Relaxed point defects in B4C (Cm)

Each is one defect in a periodic cell, named by the atoms that it adds and removes. Nearby atoms may have rearranged, and its site needn't be the most stable one. Unless it was free, the lattice is the bulk crystal's, which may come from another functional.

One interstitial Au atom (AuB96C24, charge +3), loosely relaxed in r2SCAN:
121
Lattice="-4.8624 0 8.8413 -8.7532 -5.5942 -0.0008 8.7532 -5.5942 0.0008" pbc="T T T"
B 0.881 -9.756 0.512
B 0.887 -7.051 0.511
B -3.492 -6.971 0.509
B 5.157 -6.94 0.51
B -3.597 -4.269 0.504
B 0.906 -4.18 0.507
B 5.264 -4.24 0.508
B 0.906 -1.436 0.507
B -2.087 -3.828 1.247
B -1.982 -9.303 1.327
B -1.981 -7.506 1.325
B -6.335 -6.496 1.325
B 2.368 -6.515 1.326
B -6.386 -4.7 1.322
B 2.418 -4.717 1.325
B -2.085 -1.795 1.251
B -0.558 -10.269 1.418
B -4.927 -7.492 1.418
B 3.75 -7.492 1.401
B -0.558 -6.535 1.419
B -0.584 -4.768 1.367
B -5.004 -3.718 1.401
B 3.827 -3.717 1.421
B -0.579 -0.851 1.376
B 0.953 -9.764 2.264
B -7.692 -7.005 2.292
B -3.416 -6.981 2.254
B 0.953 -7.04 2.264
B 5.238 -6.961 2.256
B -3.516 -4.251 2.253
B 1.064 -4.199 2.296
B 5.339 -4.232 2.254
Au -0.721 -2.817 2.566
B -2.532 -8.404 2.772
B -6.914 -5.575 2.788
B 1.837 -5.635 2.789
B -4.311 -8.403 2.883
B -8.712 -5.585 2.887
B 0.04 -5.625 2.888
B -4.488 -2.809 2.879
B -2.804 -2.807 2.941
C 1.083 -8.402 3.084
C -3.309 -5.617 3.083
C 5.444 -5.596 3.088
C 1.24 -2.8 3.146
B -0.261 -8.403 3.555
B -4.647 -5.593 3.551
B 4.104 -5.617 3.554
C -1.596 -8.403 4.071
C -5.977 -5.588 4.082
C 2.774 -5.622 4.083
C -1.961 -2.817 4.246
B -6.621 -8.402 4.407
C -4.974 -8.399 4.4
B 1.922 -8.405 4.42
C -9.47 -5.6 4.355
B -2.451 -5.623 4.404
C -0.718 -5.604 4.356
B 6.306 -5.595 4.406
C -5.121 -2.809 4.396
B 0.403 -2.777 4.729
B -1.558 -9.766 4.922
B -1.552 -7.04 4.921
B 2.805 -6.976 4.948
B -5.857 -6.924 4.943
B 2.889 -4.287 4.943
B -5.945 -4.236 4.948
B -1.651 -4.168 4.957
B -1.648 -1.464 4.961
B -8.867 -6.578 5.668
B -0.037 -6.483 5.727
B -8.791 -4.73 5.722
B -0.118 -4.642 5.672
B -2.986 -10.291 5.85
B -4.392 -9.311 5.767
B -7.301 -7.494 5.843
B -4.387 -7.501 5.768
B 1.361 -7.489 5.842
B -7.392 -3.723 5.843
B -4.446 -3.712 5.773
B 1.44 -3.706 5.839
B -4.446 -1.91 5.769
B -2.983 -6.52 5.852
B -3.04 -4.723 5.871
B -3.036 -0.901 5.874
B -5.821 -6.961 6.7
B -1.452 -7.019 6.668
B 2.874 -6.985 6.694
B 2.925 -4.251 6.698
B -10.212 -4.194 6.67
B -5.878 -4.226 6.694
B -1.518 -4.182 6.705
B -1.52 -1.437 6.707
B -4.976 -8.403 7.218
B -9.349 -5.64 7.19
B -0.591 -5.573 7.188
B -5.002 -2.807 7.217
B -6.759 -8.403 7.34
B -11.15 -5.598 7.323
B -2.398 -5.615 7.32
B -6.81 -2.809 7.32
C -1.34 -8.399 7.474
C -5.733 -5.606 7.512
C 3.018 -5.606 7.511
C -1.359 -2.81 7.509
B -2.683 -8.403 7.968
B -7.068 -5.578 8.016
B 1.684 -5.633 8.019
B -2.704 -2.81 7.988
C -4.021 -8.403 8.487
C -8.423 -5.616 8.48
C 0.329 -5.595 8.483
C -4.039 -2.808 8.503
C -7.499 -8.401 8.802
B -0.519 -8.402 8.816
B -13.591 -5.597 8.81
C -11.868 -5.598 8.803
B -4.833 -5.618 8.808
C -3.111 -5.612 8.803
C -7.536 -2.811 8.81
B -0.481 -2.809 8.829

One interstitial Au atom (AuB96C24, charge -1), loosely relaxed in r2SCAN:
121
Lattice="-4.8624 0 8.8413 -8.7532 -5.5942 -0.0008 8.7532 -5.5942 0.0008" pbc="T T T"
B 4.358 -8.39 0.02
B 0.817 -9.721 0.518
B 0.822 -7.059 0.519
B 5.243 -6.966 0.532
B -3.462 -6.908 0.537
B 5.296 -4.281 0.539
B -3.506 -4.219 0.53
B 0.792 -4.184 0.495
B 0.792 -1.407 0.494
B -1.985 -9.297 1.348
B -1.985 -7.484 1.346
B -6.481 -6.295 1.325
B 2.278 -4.894 1.326
B -2.01 -3.692 1.327
B -2.011 -1.901 1.325
B -0.606 -10.261 1.416
B 2.302 -6.61 1.367
B -0.605 -6.518 1.419
B -0.62 -4.703 1.416
B -6.452 -4.58 1.364
B -0.622 -0.886 1.418
B 3.795 -7.494 1.458
B -4.957 -3.692 1.458
Au 2.879 -2.792 1.527
B -4.816 -6.693 1.625
B 3.941 -4.496 1.628
B 0.866 -9.735 2.281
B 0.868 -7.044 2.28
B 5.342 -6.954 2.295
B -3.408 -4.232 2.291
B 0.871 -4.221 2.274
B 0.87 -1.367 2.273
B -3.302 -9.889 2.361
B -3.305 -6.893 2.359
B -2.5 -8.391 2.787
B 1.732 -5.647 2.832
B -7.021 -5.537 2.831
B -2.559 -2.796 2.792
B -8.788 -5.569 2.918
B -0.034 -5.618 2.918
B -4.341 -2.798 2.912
B -4.235 -8.389 3.04
C 1.052 -8.39 3.114
B -4.651 -5.797 3.08
B 4.101 -5.396 3.082
C 1.046 -2.795 3.103
C 5.579 -5.641 3.154
C -3.175 -5.544 3.151
B -0.269 -8.392 3.623
B -0.29 -2.796 3.592
C -5.917 -5.606 3.98
C 2.835 -5.582 3.983
C -1.603 -8.392 4.119
C -1.62 -2.794 4.104
B -6.809 -8.39 4.431
C -5.044 -8.389 4.446
C -9.472 -5.588 4.425
C -0.718 -5.598 4.424
B -6.779 -2.797 4.4
C -5.056 -2.795 4.38
B -2.438 -5.567 4.471
B -2.439 -0.029 4.472
B -5.927 -6.928 4.905
B 2.862 -6.918 4.881
B -5.887 -4.27 4.879
B 2.829 -4.259 4.906
B -1.574 -9.755 4.972
B -1.57 -7.026 4.969
B -1.557 -4.155 4.976
B -1.553 -1.437 4.978
B -4.425 -3.7 5.749
B -4.425 -1.897 5.748
B -4.442 -9.3 5.784
B -7.382 -7.474 5.837
B -4.441 -7.486 5.781
B 1.394 -7.474 5.817
B -8.803 -6.488 5.778
B -0.048 -6.5 5.771
B -8.804 -4.689 5.769
B -0.048 -4.703 5.774
B -7.36 -3.714 5.817
B 1.372 -3.713 5.837
B -3.015 -10.283 5.873
B -3.013 -6.499 5.875
B -3.007 -4.679 5.881
B -3.007 -0.914 5.884
B -1.495 -9.761 6.71
B -5.885 -6.965 6.675
B -1.492 -7.021 6.708
B 2.891 -6.96 6.655
B -5.861 -4.23 6.652
B -1.487 -4.181 6.715
B 2.866 -4.223 6.676
B -1.485 -1.411 6.717
B -5.027 -8.391 7.204
B -9.367 -5.58 7.227
B -0.612 -5.604 7.225
B -5.016 -2.797 7.172
B -6.815 -8.392 7.31
B -11.174 -5.579 7.338
B -2.418 -5.609 7.339
B -6.793 -2.798 7.29
C -1.384 -8.391 7.546
C -5.745 -5.597 7.492
C 3.005 -5.592 7.494
C -1.353 -2.796 7.527
B -2.733 -2.795 7.93
B -2.737 -8.391 7.999
B -7.074 -5.572 7.994
B 1.679 -5.611 8.002
C -4.088 -8.389 8.483
C 0.347 -5.636 8.489
C -8.405 -5.549 8.489
C -4.079 -2.795 8.467
B -9.185 -8.397 8.785
C -7.554 -8.39 8.835
B -4.908 -5.619 8.824
C -3.186 -5.636 8.805
B 3.844 -5.57 8.822
C -11.941 -5.545 8.804
C -7.515 -2.793 8.802

One interstitial Au atom (AuB96C24, charge -3), loosely relaxed in r2SCAN:
121
Lattice="-4.8624 0 8.8413 -8.7532 -5.5942 -0.0008 8.7532 -5.5942 0.0008" pbc="T T T"
B 0.852 -9.781 0.528
B -3.506 -6.953 0.498
B 0.908 -7.048 0.479
B 5.228 -6.899 0.475
B -3.528 -4.188 0.481
B 5.277 -4.24 0.477
B 0.904 -4.14 0.538
B 0.842 -1.43 0.546
B -0.581 -4.564 1.189
B -2.023 -3.598 1.228
B -1.995 -9.3 1.332
B -1.994 -7.521 1.316
B 2.424 -6.493 1.268
B -6.395 -4.719 1.344
B 2.408 -4.691 1.313
B -2.023 -1.845 1.325
B -0.581 -10.279 1.439
B -4.968 -7.505 1.399
B 3.808 -7.453 1.367
B -0.518 -6.563 1.38
B -6.4 -6.524 1.374
B -4.994 -3.665 1.38
B 3.823 -3.712 1.385
B -0.597 -0.899 1.444
B 1.066 -7.139 2.188
B -3.484 -6.998 2.216
B 5.289 -6.932 2.237
B -3.517 -4.157 2.202
B 5.313 -4.206 2.237
B -7.815 -4.197 2.293
B 1.001 -4.189 2.296
B 0.885 -1.472 2.33
B 1.955 -5.615 2.743
B -2.556 -8.4 2.773
B -6.922 -5.621 2.812
B -2.598 -2.72 2.775
B -4.366 -8.395 2.87
B -8.737 -5.596 2.91
C -3.518 -5.598 2.905
B -4.389 -2.771 2.864
Au -1.363 -5.158 2.991
C 1.071 -8.46 3.09
C 5.471 -5.569 3.072
B 0.416 -5.963 3.197
C 0.964 -2.861 3.178
B 4.161 -5.57 3.601
B -0.198 -8.007 3.826
B -4.552 -5.533 3.863
B -0.365 -3.218 3.882
C -1.661 -8.412 4.061
C -5.993 -5.577 4.132
C 2.835 -5.591 4.105
C -1.723 -2.665 4.104
B -2.433 -11.152 4.418
C -5.089 -8.383 4.384
C -9.45 -5.556 4.399
B -6.791 -2.805 4.396
C -5.08 -2.79 4.391
B 1.924 -2.791 4.43
C -0.092 -6.612 4.497
B -2.806 -5.582 4.505
B -1.586 -9.715 4.915
B -1.682 -7.014 4.862
B -1.561 -1.364 4.934
B 2.861 -6.966 4.955
B -5.939 -6.941 4.956
B -5.958 -4.222 4.972
B 2.803 -4.215 4.952
B -1.646 -4.032 4.982
B -3.015 -10.258 5.848
B -4.443 -9.287 5.762
B -4.429 -7.51 5.781
B -8.803 -6.449 5.761
B -8.821 -4.644 5.757
B -0.102 -4.479 5.846
B -4.449 -3.672 5.795
B -4.387 -1.9 5.774
B -7.366 -7.441 5.864
B -3.01 -6.517 5.886
B -3.079 -4.624 5.874
B -7.384 -3.655 5.865
B 1.366 -3.623 5.913
B -2.991 -0.873 5.858
B 1.468 -7.436 5.964
B 0.175 -6.279 5.988
B -1.505 -9.725 6.677
B -10.238 -6.961 6.686
B -5.853 -6.966 6.692
B -1.456 -6.952 6.669
B -5.873 -4.2 6.714
B 2.882 -4.229 6.696
B -1.537 -4.093 6.722
B -5.755 -1.37 6.705
B -4.991 -8.401 7.213
B -9.376 -5.548 7.2
B -4.952 -2.795 7.228
B -6.765 -8.374 7.334
B -11.181 -5.565 7.327
B -2.463 -5.549 7.311
B -0.708 -5.497 7.255
B -6.735 -2.782 7.345
C -1.354 -8.343 7.488
B 1.424 -5.774 7.479
C -5.724 -5.6 7.505
C 2.939 -5.605 7.49
C -1.365 -2.709 7.534
B -2.69 -8.37 7.958
B -7.066 -5.567 7.988
B -2.691 -2.77 7.999
C -4.021 -8.423 8.48
C -8.413 -5.566 8.484
C 0.311 -5.563 8.47
C -4.019 -2.784 8.517
B -9.23 -8.383 8.82
C -7.501 -8.398 8.797
B -0.499 -8.351 8.799
C -11.921 -5.602 8.819
B -4.85 -5.61 8.817
C -3.12 -5.59 8.793
B 3.784 -5.594 8.838
C -7.53 -2.716 8.78

One interstitial Au atom (AuB96C24, charge -2, atomic moments summing to 0.7 μB), loosely relaxed in r2SCAN:
121
Lattice="-4.8624 0 8.8413 -8.7532 -5.5942 -0.0008 8.7532 -5.5942 0.0008" pbc="T T T"
B 4.354 -8.39 0.019
B 0.817 -9.723 0.519
B 0.82 -7.058 0.521
B 5.243 -6.97 0.528
B -3.464 -6.898 0.525
B 5.285 -4.291 0.53
B -3.507 -4.215 0.528
B 0.755 -4.162 0.506
B 0.761 -1.431 0.504
B -1.993 -9.298 1.347
B -1.992 -7.483 1.348
B -6.485 -6.306 1.313
B 2.27 -4.882 1.314
B -2.013 -3.693 1.326
B -2.013 -1.9 1.324
B -0.61 -10.256 1.423
B 2.295 -6.608 1.365
B -0.61 -6.523 1.427
B -0.632 -4.716 1.425
B -6.458 -4.581 1.362
B -0.629 -0.877 1.426
B 3.791 -7.493 1.456
B -4.962 -3.69 1.456
Au 2.99 -2.799 1.48
B -4.812 -6.635 1.613
B 3.937 -4.558 1.622
B 0.865 -9.735 2.279
B 0.866 -7.044 2.279
B 5.341 -6.955 2.294
B -3.409 -4.228 2.293
B 0.868 -4.217 2.27
B 0.872 -1.374 2.269
B -3.314 -6.878 2.356
B 5.44 -4.307 2.359
B -2.524 -8.392 2.788
B 1.735 -5.644 2.827
B -7.017 -5.541 2.824
B -2.558 -2.795 2.79
B -8.783 -5.571 2.92
B -0.03 -5.616 2.922
B -4.344 -2.796 2.911
B -4.256 -8.39 3.055
C 1.053 -8.39 3.112
B -4.64 -5.796 3.08
B 4.109 -5.397 3.084
C 1.051 -2.796 3.096
C 5.588 -5.647 3.156
C -3.166 -5.535 3.153
B -0.275 -8.392 3.603
B -0.282 -2.798 3.595
C -5.913 -5.607 3.978
C 2.838 -5.583 3.984
C -1.608 -8.391 4.109
C -1.617 -2.795 4.099
B -6.809 -8.39 4.428
C -9.468 -5.584 4.424
C -0.715 -5.6 4.425
B -6.781 -2.798 4.4
C -5.058 -2.795 4.38
C -5.042 -8.39 4.456
B -2.432 -5.563 4.472
B -2.433 -0.032 4.473
B -5.926 -6.929 4.905
B 2.862 -6.92 4.882
B -5.886 -4.269 4.879
B 2.829 -4.258 4.907
B -1.572 -9.753 4.966
B -1.569 -7.027 4.964
B -1.554 -4.153 4.979
B -1.551 -1.439 4.979
B -4.44 -9.299 5.787
B -7.382 -7.473 5.836
B -4.439 -7.486 5.783
B 1.392 -7.476 5.814
B -8.808 -6.487 5.777
B -0.05 -6.502 5.767
B -8.805 -4.687 5.763
B -0.053 -4.703 5.778
B -7.362 -3.713 5.814
B -4.42 -3.698 5.752
B 1.372 -3.713 5.837
B -4.42 -1.898 5.75
B -3.014 -10.284 5.869
B -3.013 -6.497 5.87
B -3.005 -4.677 5.878
B -3.006 -0.914 5.88
B -1.498 -9.762 6.706
B -5.882 -6.963 6.675
B -1.496 -7.019 6.705
B 2.892 -6.964 6.652
B -5.86 -4.225 6.65
B -1.494 -4.168 6.713
B 2.869 -4.224 6.676
B -1.493 -1.423 6.711
B -5.025 -8.39 7.205
B -9.373 -5.581 7.217
B -0.618 -5.603 7.218
B -5.004 -2.797 7.176
B -6.807 -8.391 7.308
B -11.177 -5.588 7.331
B -2.423 -5.6 7.333
B -6.789 -2.797 7.282
C -1.386 -8.39 7.543
C -5.745 -5.595 7.493
C 3.005 -5.594 7.495
C -1.373 -2.793 7.498
B -2.739 -8.39 7.996
B -7.076 -5.569 7.991
B 1.679 -5.614 8.001
B -2.654 -2.801 8.267
C -4.09 -8.39 8.485
C 0.347 -5.647 8.477
C -8.406 -5.536 8.476
C -4.118 -2.797 8.474
B -9.144 -8.393 8.697
C -7.539 -8.388 8.834
B -4.909 -5.613 8.828
C -3.194 -5.637 8.804
B 3.843 -5.576 8.827
C -11.949 -5.547 8.801
C -7.515 -2.794 8.799

One interstitial Au atom (AuB96C24, atomic moments summing to 0.7 μB), loosely relaxed in r2SCAN:
121
Lattice="-4.8624 0 8.8413 -8.7532 -5.5942 -0.0008 8.7532 -5.5942 0.0008" pbc="T T T"
B -4.364 -8.397 0.001
B 4.365 -8.391 0.013
B 0.823 -9.718 0.518
B 0.827 -7.062 0.519
B 5.246 -6.963 0.529
B -3.45 -6.921 0.516
B 5.305 -4.268 0.519
B -3.503 -4.222 0.527
B 0.803 -4.186 0.49
B 0.804 -1.405 0.489
B -1.98 -9.284 1.342
B -1.98 -7.496 1.341
B -6.441 -6.267 1.323
B 2.317 -4.922 1.326
B -2.008 -3.692 1.333
B -2.009 -1.901 1.332
B -0.6 -10.258 1.417
B 2.308 -6.623 1.372
B -0.6 -6.521 1.421
B -0.612 -4.7 1.418
B -6.446 -4.566 1.37
B -0.613 -0.889 1.419
B 3.8 -7.494 1.456
B -4.952 -3.691 1.456
B -4.809 -6.816 1.555
B 3.947 -4.365 1.561
Au 2.72 -2.795 1.618
B 0.869 -9.73 2.282
B 0.871 -7.049 2.282
B 5.332 -6.959 2.289
B -3.322 -6.89 2.338
B 5.437 -4.296 2.341
B -3.418 -4.227 2.286
B 0.868 -4.229 2.284
B 0.867 -1.36 2.283
B -2.528 -8.391 2.804
B 1.74 -5.653 2.825
B -7.014 -5.532 2.823
B -2.566 -2.796 2.795
B -8.786 -5.564 2.916
B -0.031 -5.623 2.917
B -4.343 -2.797 2.911
B -4.261 -8.392 3.029
C 1.048 -8.39 3.119
B -4.644 -5.803 3.137
C 5.561 -5.636 3.147
C -3.191 -5.549 3.144
B 4.107 -5.387 3.139
C 1.022 -2.795 3.139
B -0.274 -8.392 3.627
B -0.316 -2.797 3.608
C -5.921 -5.612 3.98
C 2.83 -5.576 3.984
C -1.613 -8.391 4.115
C -1.643 -2.795 4.11
C -5.05 -8.391 4.448
C -9.471 -5.588 4.421
C -0.716 -5.597 4.421
B -6.779 -2.797 4.399
C -5.057 -2.795 4.378
B -6.818 -8.391 4.45
B -2.434 -5.57 4.466
B -2.434 -0.026 4.467
B -5.928 -6.932 4.911
B 2.864 -6.921 4.881
B -5.886 -4.267 4.877
B 2.827 -4.255 4.914
B -1.574 -9.755 4.97
B -1.569 -7.027 4.969
B -1.56 -4.155 4.977
B -1.556 -1.438 4.979
B -4.423 -3.7 5.747
B -4.424 -1.897 5.746
B -4.436 -9.299 5.786
B -7.381 -7.473 5.847
B -4.435 -7.486 5.783
B 1.394 -7.473 5.815
B -8.803 -6.49 5.776
B -0.047 -6.498 5.768
B -8.803 -4.69 5.766
B -0.049 -4.7 5.774
B -7.36 -3.715 5.815
B 1.372 -3.713 5.85
B -3.013 -10.283 5.871
B -3.01 -6.499 5.874
B -3.006 -4.679 5.881
B -3.006 -0.914 5.884
B -1.492 -9.76 6.708
B -5.879 -6.963 6.677
B -1.488 -7.021 6.707
B 2.894 -6.96 6.654
B -5.859 -4.229 6.65
B -1.484 -4.178 6.72
B 2.874 -4.223 6.679
B -1.482 -1.414 6.72
B -5.021 -8.389 7.206
B -9.365 -5.583 7.225
B -0.61 -5.602 7.224
B -5.017 -2.798 7.173
B -6.807 -8.391 7.315
B -11.17 -5.578 7.337
B -2.414 -5.611 7.339
B -6.793 -2.798 7.29
C -1.375 -8.391 7.541
C -5.733 -5.596 7.492
C 3.018 -5.593 7.492
C -1.35 -2.795 7.547
B -2.741 -2.796 7.888
B -2.73 -8.39 7.989
B -7.07 -5.562 7.967
B 1.683 -5.628 7.968
C -4.079 -8.389 8.482
C -8.395 -5.557 8.487
C 0.358 -5.629 8.487
C -4.072 -2.794 8.463
C -7.54 -8.391 8.83
B -4.902 -5.621 8.825
C -3.178 -5.638 8.806
B 3.851 -5.567 8.823
C -11.933 -5.544 8.804
C -7.514 -2.793 8.803

One interstitial Au atom (AuB96C24, charge +2, atomic moments summing to 0.8 μB), loosely relaxed in r2SCAN:
121
Lattice="-4.8624 0 8.8413 -8.7532 -5.5942 -0.0008 8.7532 -5.5942 0.0008" pbc="T T T"
B 0.849 -9.724 0.517
B 0.851 -7.056 0.516
B 5.247 -6.958 0.522
B -3.404 -6.941 0.459
B -3.505 -4.23 0.521
B 0.813 -4.189 0.481
B 5.358 -4.249 0.457
B 0.817 -1.403 0.481
B -1.955 -9.279 1.335
B -1.956 -7.504 1.333
B -4.792 -7.086 1.326
B -6.362 -6.292 1.292
B 2.385 -4.903 1.286
B 3.967 -4.108 1.316
B -2.008 -3.697 1.345
B -2.006 -1.898 1.344
B -0.573 -10.257 1.423
B 3.808 -7.499 1.436
B 2.355 -6.602 1.374
B -0.574 -6.522 1.423
B -0.603 -4.701 1.419
B -6.399 -4.59 1.37
B -4.945 -3.688 1.436
B -0.6 -0.89 1.422
Au 2.552 -2.809 1.794
B 0.908 -9.733 2.283
B 0.907 -7.048 2.281
B 5.316 -6.967 2.275
B -7.903 -6.938 2.308
B -3.374 -6.941 2.28
B -3.435 -4.22 2.274
B 0.843 -4.248 2.305
B 5.381 -4.245 2.277
B -2.524 -8.39 2.784
B 1.782 -5.648 2.804
B -6.969 -5.538 2.805
B -2.581 -2.796 2.793
B -0.016 -5.636 2.914
B -8.767 -5.549 2.915
B -4.362 -2.796 2.904
B -4.253 -8.386 2.971
C 1.052 -8.39 3.118
C -3.286 -5.579 3.111
C 5.468 -5.606 3.112
C 0.984 -2.789 3.19
B -0.277 -8.392 3.619
B -4.64 -5.58 3.574
B 4.113 -5.608 3.577
B -0.372 -2.8 3.587
C -1.62 -8.391 4.096
C -5.99 -5.591 4.066
C 2.761 -5.593 4.065
C -1.681 -2.795 4.11
C -5.049 -8.387 4.423
B 1.943 -8.391 4.419
B -11.188 -5.595 4.433
C -9.469 -5.581 4.402
B -2.434 -5.592 4.433
C -0.718 -5.603 4.401
C -5.083 -2.795 4.388
B -6.84 -8.389 4.48
B 2.812 -6.954 4.939
B -5.941 -6.948 4.942
B -5.939 -4.232 4.938
B 2.813 -4.237 4.941
B -1.576 -9.748 4.955
B -1.574 -7.034 4.954
B -1.574 -4.161 4.957
B -1.573 -1.432 4.957
B -4.426 -9.295 5.768
B -4.426 -7.489 5.768
B -8.811 -6.491 5.767
B -0.061 -6.499 5.763
B -8.814 -4.689 5.763
B -0.058 -4.696 5.765
B -4.435 -3.698 5.756
B -4.435 -1.897 5.754
B -3.011 -10.277 5.858
B -7.386 -7.474 5.871
B 1.367 -7.479 5.85
B -3.01 -6.503 5.858
B -3.015 -4.686 5.86
B -7.387 -3.705 5.852
B 1.368 -3.711 5.872
B -3.015 -0.904 5.865
B -1.495 -9.758 6.698
B -5.861 -6.966 6.684
B -1.494 -7.022 6.696
B 2.887 -6.964 6.685
B -5.866 -4.221 6.683
B -1.495 -4.178 6.698
B 2.893 -4.22 6.683
B -1.493 -1.413 6.698
B -4.987 -8.39 7.202
B -9.374 -5.585 7.212
B -0.621 -5.6 7.212
B -5.009 -2.796 7.193
B -6.76 -8.391 7.315
B -11.173 -5.58 7.323
B -2.42 -5.608 7.322
B -6.793 -2.796 7.324
C -1.356 -8.39 7.523
C -5.722 -5.601 7.497
C 3.035 -5.584 7.498
C -1.339 -2.796 7.518
B -7.069 -5.551 7.936
B 1.687 -5.639 7.934
B -2.72 -2.795 7.876
B -2.703 -8.389 7.978
C -4.047 -8.392 8.484
C -8.393 -5.562 8.47
C 0.363 -5.627 8.468
C -4.045 -2.794 8.475
B -4.889 -11.158 8.826
B -9.187 -8.393 8.794
C -7.449 -8.39 8.798
B -0.487 -8.392 8.838
C -11.921 -5.567 8.793
B -4.891 -5.624 8.823
C -3.174 -5.62 8.788
C -7.512 -2.796 8.817

One interstitial Au atom (AuB96C24, charge +4, atomic moments summing to 0.8 μB), loosely relaxed in r2SCAN:
121
Lattice="-4.8624 0 8.8413 -8.7532 -5.5942 -0.0008 8.7532 -5.5942 0.0008" pbc="T T T"
B 0.882 -9.753 0.505
B 0.887 -7.052 0.505
B -3.493 -6.97 0.505
B 5.149 -6.927 0.508
B -3.599 -4.283 0.503
B 0.907 -4.177 0.504
B 5.265 -4.243 0.507
B 0.913 -1.44 0.5
B -1.988 -9.295 1.326
B -1.986 -7.515 1.322
B -6.334 -6.486 1.321
B 2.362 -6.503 1.316
B -6.393 -4.712 1.312
B 2.416 -4.725 1.323
B -2.109 -3.802 1.265
B -2.116 -1.821 1.263
B -0.555 -10.275 1.418
B -4.923 -7.505 1.421
B 3.747 -7.501 1.411
B -0.558 -6.527 1.423
B -0.566 -4.778 1.382
B -5.002 -3.711 1.412
B 3.831 -3.711 1.424
B -0.564 -0.831 1.379
B 0.952 -9.756 2.267
B -7.683 -7.01 2.302
B -3.418 -6.978 2.258
B 0.953 -7.046 2.266
B 5.231 -6.96 2.263
B -3.517 -4.255 2.259
B 1.062 -4.201 2.304
B 5.34 -4.236 2.259
Au -0.706 -2.796 2.516
B -2.532 -8.403 2.78
B -6.912 -5.572 2.801
B 1.841 -5.636 2.799
B -4.311 -8.404 2.892
B -8.708 -5.579 2.899
B 0.045 -5.63 2.9
B -4.488 -2.811 2.891
B -2.792 -2.809 2.925
C 1.087 -8.402 3.082
C -3.308 -5.618 3.084
C 5.444 -5.598 3.088
C 1.233 -2.806 3.159
B -0.256 -8.401 3.564
B -4.643 -5.598 3.566
B 4.108 -5.613 3.568
C -1.593 -8.403 4.072
C -5.976 -5.589 4.087
C 2.774 -5.622 4.086
C -1.931 -2.818 4.222
B -6.625 -8.404 4.413
C -4.976 -8.402 4.404
B 1.922 -8.402 4.422
C -9.466 -5.598 4.358
B -2.448 -5.623 4.402
C -0.717 -5.606 4.357
B 6.309 -5.594 4.404
C -5.121 -2.807 4.4
B 0.393 -2.789 4.755
B -1.556 -9.766 4.924
B -1.554 -7.04 4.92
B -5.859 -6.926 4.945
B 2.89 -4.287 4.947
B -5.946 -4.235 4.948
B -1.641 -4.167 4.948
B 2.805 -6.974 4.952
B -1.638 -1.463 4.951
B -8.864 -6.58 5.671
B -0.037 -6.483 5.726
B -8.79 -4.731 5.726
B -0.114 -4.64 5.672
B -2.986 -10.292 5.847
B -4.39 -9.312 5.767
B -7.301 -7.495 5.848
B -4.386 -7.5 5.767
B 1.36 -7.486 5.843
B -7.393 -3.722 5.843
B -4.446 -3.713 5.773
B 1.443 -3.708 5.847
B -4.447 -1.912 5.77
B -2.984 -6.517 5.85
B -3.037 -4.716 5.865
B -3.032 -0.907 5.866
B -5.821 -6.961 6.701
B -1.453 -7.016 6.666
B 2.873 -6.985 6.697
B 2.927 -4.25 6.7
B -10.213 -4.197 6.67
B -5.88 -4.227 6.694
B -1.516 -4.179 6.701
B -1.519 -1.44 6.701
B -4.975 -8.402 7.217
B -9.352 -5.643 7.189
B -0.595 -5.571 7.185
B -5.003 -2.809 7.218
B -6.756 -8.402 7.343
B -11.15 -5.601 7.316
B -2.4 -5.611 7.314
B -6.812 -2.81 7.319
C -1.343 -8.398 7.471
C -5.735 -5.604 7.512
C 3.016 -5.606 7.51
C -1.357 -2.81 7.507
B -2.689 -8.4 7.956
B -7.075 -5.579 8.003
B 1.677 -5.633 8.003
B -2.706 -2.81 7.972
C -4.024 -8.402 8.487
C -8.426 -5.62 8.48
C 0.325 -5.592 8.481
C -4.037 -2.808 8.501
C -7.499 -8.402 8.8
B -0.525 -8.404 8.809
C -11.868 -5.599 8.795
B -4.84 -5.615 8.806
C -3.115 -5.608 8.796
C -7.55 -2.811 8.802
B -0.483 -2.811 8.823
B -4.839 -0.004 8.803
